Relaxed point defects in PbSiCu2S4 (P3121)

Each is one defect in a periodic cell, named by the atoms that it adds and removes. Nearby atoms may have rearranged, and its site needn't be the most stable one. Unless it was free, the lattice is the bulk crystal's, which may come from another functional.

One S vacancy (Cu18Pb9S35Si9), relaxed in HSE06:
71
Lattice="-9.1484 -5.2819 0 9.1484 -5.2819 0 0 0 15.2105" pbc="T T T"
Pb 4.457 -2.723 0.088
Pb 1.082 -7.955 0.161
Cu -5.263 -3.414 0.621
S -1.753 -7.976 0.86
S 1.338 -2.643 0.853
Cu 6.758 -4.86 1.39
Cu 0.681 -4.825 1.393
Si 3.816 -7.026 2.266
S 4.651 -4.99 2.39
S -7.472 -4.819 2.511
Si -2.258 -6.833 2.603
S -4.356 -6.609 2.592
S 1.712 -6.535 2.592
S -1.386 -4.876 2.552
Si 0.806 -1.476 2.571
S -1.312 -1.28 2.567
Cu 0.712 -8.359 3.712
Cu 3.791 -3.171 3.656
Cu -2.362 -3.07 3.675
S -4.565 -2.664 4.09
S -1.469 -7.923 4.242
S 1.6 -2.586 4.203
Pb -5.921 -5.165 4.839
Pb 6.158 -5.21 4.921
Pb 0.14 -5.205 5.047
S 1.626 -8.126 5.929
S -1.432 -2.856 5.901
S 4.662 -2.884 5.897
Cu -2.3 -7.578 6.444
Cu 3.834 -7.57 6.354
Cu 0.767 -2.259 6.409
S -1.264 -9.372 7.603
Si 0.867 -9.166 7.624
S 4.74 -5.855 7.638
S -4.308 -4.091 7.591
S 1.776 -4.095 7.592
Si -2.177 -3.868 7.617
Si 3.906 -3.896 7.604
S -7.46 -5.839 7.684
S -1.356 -5.833 7.656
Cu 6.815 -5.826 8.738
Cu -5.383 -5.823 8.759
Cu 0.721 -5.834 8.756
S 1.404 -7.954 9.302
S -1.627 -2.653 9.276
S 4.44 -2.685 9.28
Pb 4.34 -7.879 9.988
Pb 1.367 -2.567 10.042
Pb -1.726 -7.881 10.08
S -5.988 -5.11 11.046
S 0.136 -5.118 10.993
S 6.206 -5.129 10.997
Cu -1.4 -3.48 11.506
Cu 4.598 -3.536 11.535
Cu 1.568 -8.783 11.557
S -3.487 -6.998 12.64
S 2.568 -7 12.748
Si 7.475 -5.274 12.7
Si -4.652 -5.221 12.697
Si 1.384 -5.23 12.706
S -3.361 -3.538 12.709
S -0.334 -1.667 12.678
S -0.424 -8.836 12.751
S 2.641 -3.511 12.774
Cu 4.687 -6.931 13.458
Cu -1.506 -7.022 13.783
Cu 1.709 -1.625 13.929
S 6.166 -5.486 14.366
S 0.004 -5.372 14.352
S -5.788 -5.252 14.51
Pb -1.443 -2.792 15.092
